Relaxed structures from a DFT study of these cases:
- an O vacancy with added 2 F near the interface of amorphous HfO2 on amorphous SiO2
- an O vacancy near the interface of amorphous HfO2 on amorphous SiO2

They can include metastable forms and reference structures, such as a clean host or a free molecule. Learned potentials proposed many of the starting structures, and made any amorphous part.

A periodic cell (F2Hf40O149Si35), relaxed in HSE06:
226
Lattice="11 0 0 0 11 0 0 0 24.3671" pbc="T T T"
O 7.035 3.684 0.093
Si 8.006 2.381 0.208
Hf 8.056 7.341 0.171
Hf 3.311 10.766 0.221
O 0.786 8.751 0.504
O 1.224 3.264 0.555
O 7.035 1.259 0.931
Hf 4.351 7.625 0.882
O 9.317 2.81 1.096
Hf 10.628 4.62 1.168
O 6.266 8.009 1.224
O 1.634 0.288 1.259
Hf 10.826 10.383 1.334
O 9.058 8.731 1.384
O 8.752 5.835 1.527
Hf 7.286 10.082 1.471
O 4.005 0.892 1.857
O 3.433 9.284 1.875
O 9.039 0.151 1.979
Hf 2.258 2.114 2.066
O 0.689 5.872 2.288
O 4.203 3.394 2.498
O 3.495 6.712 2.46
Hf 5.679 1.964 2.665
O 5.871 10.79 2.909
O 0.191 1.446 2.955
O 7.407 3.01 2.997
O 0.244 9.121 2.956
Hf 9.258 1.879 3.129
O 9.867 4.113 3.243
Hf 1.696 7.643 3.223
Hf 7.958 4.963 3.268
O 7.573 9.124 3.279
O 1.564 3.481 3.394
Hf 9.379 8.29 3.398
Hf 3.765 10.466 3.497
Hf 4.069 5.099 3.668
O 6.044 5.492 3.667
O 2.567 1.009 3.907
Hf 0.434 5.002 4.33
O 8.414 6.675 4.345
O 8.226 0.595 4.387
O 10.981 7.119 4.392
O 2.805 8.767 4.468
O 5.352 1.674 4.579
O 2.247 5.988 4.58
Hf 6.729 10.089 4.828
Hf 1.119 1.98 4.951
O 9.988 2.332 5.233
O 4.74 10.161 5.199
O 3.904 3.89 5.294
O 9.307 9.099 5.284
O 7.73 4.438 5.498
O 6.216 8.172 5.49
O 0.274 0.18 5.638
O 4.541 6.288 5.563
Hf 6.608 6.215 5.747
O 1.313 3.87 5.81
O 10.229 5.31 6.027
Hf 4.202 8.373 6.148
Hf 9.197 0.38 6.152
Hf 9.891 7.326 6.178
Hf 4.462 2.184 6.288
O 2.426 1.622 6.581
Hf 2.812 5.16 6.563
Hf 9.176 3.626 6.674
O 7.318 10.695 6.659
O 8.148 6.847 7.07
O 0.493 8.088 7.116
Hf 0.864 10.149 7.182
O 2.773 9.62 7.342
O 8.486 1.832 7.383
O 3.257 6.997 7.445
O 4.85 0.561 7.503
O 5.897 2.911 7.488
O 9.922 10.287 7.768
O 3.459 3.718 7.928
O 5.113 8.793 7.932
O 0.031 3.162 8.014
O 1.284 5.569 7.991
O 5.949 5.813 8.033
Hf 6.713 0.932 8.263
Hf 1.85 2.328 8.424
O 8.873 4.368 8.563
O 0.919 0.538 8.655
Hf 1.758 7.456 8.694
Hf 7.852 6.168 8.961
Hf 3.907 10.377 8.957
Hf 5.286 4.026 9.175
Hf 10.884 4.742 9.294
O 9.818 6.6 9.445
Hf 4.986 7.45 9.406
O 8.108 10.912 9.434
O 3.323 1.331 9.497
O 0.561 8.97 9.61
O 3.237 8.466 9.684
O 5.741 10.674 9.733
Hf 10.119 10.854 9.748
O 6.46 2.357 9.846
O 7.054 7.785 9.787
O 3.963 5.775 9.932
O 1.399 3.508 10.264
O 6.921 4.852 10.257
O 1.222 6.285 10.437
O 9.649 1.764 10.458
Hf 8.139 3.182 10.704
Hf 7.222 9.672 10.764
O 4.093 3.551 10.89
Hf 10.622 7.805 10.895
O 9.314 9.311 10.939
O 9.946 4.147 11.07
F 0.487 0.445 11.256
Hf 2.703 5.022 11.33
O 5.201 8.438 11.278
O 3.651 10.559 11.31
Hf 3.995 1.598 11.44
Hf 0.159 2.544 11.745
F 9 6.657 12.137
Si 4.186 9.322 12.188
O 7.39 10.996 12.189
O 2.288 1.908 12.39
O 7.762 2.605 12.512
O 0.426 7.742 12.654
O 5.385 1.587 12.798
O 0.916 4.192 12.946
O 3.463 5.875 12.936
Si 6.955 1.29 13.031
O 7.338 8.284 13.028
O 2.997 8.648 13.07
O 5.201 9.835 13.382
Si 8.39 7.188 13.55
O 0.125 1.775 13.61
Si 1.655 1.343 13.817
O 1.809 10.766 13.944
Si 6.144 8.75 14.089
Si 0.148 7.514 14.206
O 9.533 4.148 14.253
O 7.712 5.952 14.285
Si 4.305 6.1 14.29
O 5.337 7.37 14.291
Si 0.151 4.46 14.371
O 9.558 7.843 14.411
Si 2.333 9.328 14.391
O 5.059 4.682 14.544
O 7.316 1.001 14.587
O 0.398 6.022 14.69
O 2.575 2.034 14.929
O 1.094 8.514 15.019
Si 8.357 4.75 15.191
O 6.983 9.438 15.291
O 3.41 9.45 15.587
O 3.464 6.371 15.667
Si 7.548 10.923 15.741
O 0.562 3.747 15.758
O 7.14 3.829 15.751
Si 5.52 3.947 15.914
O 4.813 2.509 16.154
O 9.088 10.96 16.27
Si 3.289 2.02 16.373
O 9.117 5.376 16.462
O 0.242 1.391 16.901
O 6.683 0.323 17.038
O 3.103 0.577 17.041
Si 0.802 2.922 17.108
Si 4.177 6.263 17.127
Si 3.326 9.999 17.101
O 4.981 4.847 17.163
O 2.405 2.972 17.342
O 5.331 7.37 17.359
Si 9.917 0.651 17.483
O 4.701 9.81 17.857
Si 8.898 5.704 18.018
O 2.292 9.129 17.983
O 7.596 6.572 18.193
Si 6.122 10.396 18.213
O 9.081 1.81 18.277
O 3.084 6.56 18.277
O 0.081 3.48 18.451
O 10.158 6.539 18.549
Si 6.424 7.563 18.535
O 7.015 9.072 18.494
O 10.277 10.55 18.612
O 8.65 4.344 18.84
Si 2.561 7.912 19.031
Si 9.634 3.104 19.092
O 5.981 0.281 19.529
O 1.192 7.573 19.742
Si 10.656 7.213 19.917
O 5.86 7.176 20.003
Si 9.863 10.188 20.137
O 3.59 8.384 20.204
O 9.867 8.584 20.277
O 8.395 10.739 20.502
Si 7.003 0.509 20.732
O 9.663 2.86 20.703
O 7.199 2.092 20.851
O 10.474 6.147 21.125
Si 4.698 7.565 21.058
O 10.904 10.905 21.155
Si 8.357 2.856 21.666
O 3.954 6.261 21.658
O 7.814 4.326 22.033
O 6.292 10.965 22.062
O 5.396 8.48 22.223
Si 0.439 0.346 22.608
O 1.013 1.879 22.573
O 1.036 7.511 22.602
O 5.208 4.229 22.679
Si 10.673 6.575 22.678
O 2.608 4.118 22.771
Si 3.885 5.154 22.854
O 1.738 10.296 22.916
Si 6.124 9.698 23.013
O 8.557 2.056 23.073
Si 6.69 4.627 23.17
O 9.427 7.434 23.164
Si 1.988 2.805 23.499
Si 1.593 8.697 23.507
O 6.782 6.154 23.59
O 10.802 5.341 23.722
O 10.46 0.053 23.825
O 3.18 8.637 23.84
O 7.501 9.316 23.774
O 3.114 1.796 24.086
O 3.93 5.96 24.243
O 5.259 10.21 24.303

A periodic cell (Hf40O150Si35), relaxed in r2SCAN:
225
Lattice="11 0 0 0 11 0 0 0 24.3671" pbc="T T T"
O 7 3.682 0.085
Si 7.981 2.381 0.194
Hf 8.027 7.344 0.166
Hf 3.262 10.762 0.234
O 0.741 8.7 0.493
O 1.176 3.26 0.573
O 7.019 1.254 0.93
Hf 4.319 7.623 0.897
O 9.295 2.812 1.085
Hf 10.603 4.636 1.179
O 6.237 8.016 1.237
O 1.57 0.272 1.277
Hf 10.777 10.323 1.309
O 9.046 8.716 1.401
O 8.716 5.83 1.513
Hf 7.27 10.087 1.485
O 3.962 0.89 1.866
O 3.385 9.277 1.893
O 9.034 0.156 1.989
Hf 2.21 2.112 2.082
O 0.655 5.9 2.308
O 4.193 3.389 2.489
O 3.473 6.714 2.483
Hf 5.664 1.964 2.66
O 5.85 10.791 2.91
O 0.196 1.521 2.991
O 7.391 3.011 2.995
O 0.223 9.116 2.974
Hf 9.252 1.898 3.127
Hf 7.918 4.976 3.249
Hf 1.68 7.649 3.247
O 9.847 4.131 3.255
O 7.57 9.134 3.299
O 1.591 3.53 3.407
Hf 9.365 8.275 3.443
Hf 3.742 10.472 3.509
O 6.008 5.49 3.647
Hf 4.042 5.079 3.664
O 2.563 1.025 3.943
O 8.221 0.609 4.393
Hf 0.413 5.019 4.364
O 8.385 6.658 4.36
O 10.964 7.122 4.453
O 2.789 8.781 4.492
O 5.371 1.683 4.59
O 2.236 6.007 4.61
Hf 6.718 10.102 4.839
Hf 1.118 2.02 4.977
O 4.731 10.182 5.21
O 9.972 2.357 5.252
O 3.892 3.877 5.297
O 9.293 9.088 5.324
O 7.678 4.422 5.502
O 6.211 8.179 5.479
O 0.276 0.207 5.637
O 4.547 6.28 5.602
O 1.313 3.886 5.831
Hf 6.62 6.227 5.786
Hf 9.207 0.391 6.147
O 10.2 5.307 6.074
Hf 4.194 8.38 6.145
Hf 4.473 2.188 6.297
Hf 9.906 7.343 6.274
O 2.413 1.603 6.631
Hf 2.841 5.188 6.579
Hf 9.109 3.639 6.661
O 7.336 10.679 6.675
O 8.133 6.846 7.117
O 0.546 8.176 7.093
Hf 0.928 10.227 7.193
O 2.812 9.653 7.327
O 8.506 1.821 7.42
O 4.865 0.567 7.505
O 5.925 2.913 7.485
O 3.304 7.02 7.512
O 9.957 10.31 7.761
O 3.48 3.734 7.946
O 1.301 5.614 7.924
O 5.138 8.847 7.896
O 0.081 3.121 8.04
O 6.007 5.802 8.082
Hf 6.729 0.901 8.268
Hf 1.895 2.33 8.477
O 8.89 4.338 8.576
Hf 1.724 7.517 8.708
O 1.016 0.497 8.798
Hf 3.927 10.401 8.971
Hf 7.926 6.19 9.073
Hf 5.338 4.023 9.178
Hf 10.937 4.761 9.206
O 9.953 6.654 9.165
Hf 5.004 7.488 9.336
O 3.422 1.385 9.511
O 8.15 10.937 9.476
O 7.05 7.84 9.72
O 3.229 8.5 9.67
O 0.515 8.997 9.652
O 5.773 10.654 9.74
Hf 10.134 10.75 9.73
O 6.501 2.327 9.845
O 4.043 5.791 9.92
O 1.46 3.594 10.292
O 6.992 4.783 10.288
O 1.244 6.288 10.381
Hf 8.209 3.128 10.639
O 9.998 1.591 10.669
Hf 7.244 9.646 10.831
O 4.143 3.575 10.916
Hf 10.536 7.676 10.935
O 9.962 4.175 11.001
O 9.353 9.337 11.007
O 5.181 8.441 11.234
Hf 2.791 5.108 11.273
O 3.646 10.587 11.304
Hf 4.031 1.627 11.46
O 8.902 6.69 11.685
Hf 0.214 2.782 11.846
O 7.375 0.027 12.2
Si 4.168 9.315 12.158
O 2.221 1.881 12.296
O 7.84 2.614 12.464
O 0.51 7.476 12.607
O 5.419 1.655 12.826
O 3.46 5.919 12.931
O 7.283 8.307 12.86
Si 6.995 1.336 13.041
O 2.964 8.611 12.999
Si 8.348 7.084 13.139
O 0.852 4.242 13.151
O 5.174 9.825 13.361
O 0.104 1.669 13.538
Si 1.648 1.318 13.768
O 1.923 10.764 13.873
O 7.642 5.88 13.962
Si 6.178 8.744 14.015
Si 0.061 7.464 14.144
O 9.462 7.737 14.13
Si 4.313 6.126 14.287
O 5.37 7.372 14.274
Si 2.285 9.274 14.323
O 9.515 4.183 14.424
O 5.007 4.675 14.519
O 7.365 1.047 14.594
Si 0.11 4.529 14.579
O 2.543 2.072 14.864
O 0.353 6.086 14.911
O 0.931 8.604 14.874
Si 8.236 4.896 15.118
O 7.033 9.443 15.197
O 3.331 9.282 15.549
O 7.105 3.887 15.711
O 3.51 6.411 15.69
Si 7.584 10.909 15.703
O 0.533 3.753 15.923
Si 5.488 3.928 15.874
O 4.843 2.451 16.045
O 9.124 10.91 16.234
Si 3.324 1.967 16.282
O 8.77 5.771 16.375
O 3.196 0.491 16.879
O 0.3 1.298 16.898
O 6.704 0.263 17.011
Si 3.341 9.912 17.03
Si 4.249 6.248 17.137
Si 0.865 2.818 17.183
O 4.898 4.752 17.156
O 2.476 2.861 17.334
O 5.555 7.189 17.341
Si 9.959 0.562 17.464
O 4.742 9.654 17.735
Si 8.885 5.731 17.979
O 2.284 9.169 18.003
Si 6.133 10.303 18.157
O 9.125 1.702 18.284
O 3.207 6.654 18.303
O 8.755 4.228 18.529
O 10.236 6.456 18.473
O 7.065 9.014 18.474
O 0.198 3.3 18.579
Si 6.48 7.506 18.633
O 10.294 10.442 18.585
O 7.698 6.505 18.689
Si 9.668 3.027 19.053
Si 2.564 7.956 19.055
O 5.936 0.173 19.487
O 1.195 7.524 19.714
Si 10.657 7.149 19.869
O 5.741 7.245 20.042
Si 9.841 10.118 20.111
O 9.851 8.511 20.247
O 3.504 8.469 20.29
O 8.367 10.68 20.461
Si 6.967 0.446 20.683
O 9.582 2.897 20.672
O 7.152 2.035 20.793
O 10.458 6.101 21.099
Si 4.605 7.609 21.12
O 10.862 10.864 21.141
Si 8.274 2.839 21.628
O 3.86 6.289 21.693
O 7.708 4.304 21.99
O 6.265 10.936 22.037
O 5.342 8.469 22.303
Si 0.381 0.323 22.599
O 0.939 1.865 22.584
Si 10.637 6.559 22.65
O 1 7.503 22.572
O 5.135 4.24 22.696
O 2.535 4.117 22.782
Si 3.808 5.161 22.875
O 1.691 10.287 22.924
O 8.504 2.053 23.044
Si 6.089 9.71 23.039
O 9.383 7.419 23.135
Si 6.629 4.626 23.167
Si 1.923 2.795 23.506
Si 1.56 8.677 23.497
O 6.744 6.153 23.595
O 10.772 5.342 23.721
O 10.393 0.015 23.811
O 3.144 8.632 23.848
O 7.477 9.333 23.793
O 3.056 1.784 24.085
O 3.867 5.954 24.275
O 5.224 10.243 24.322
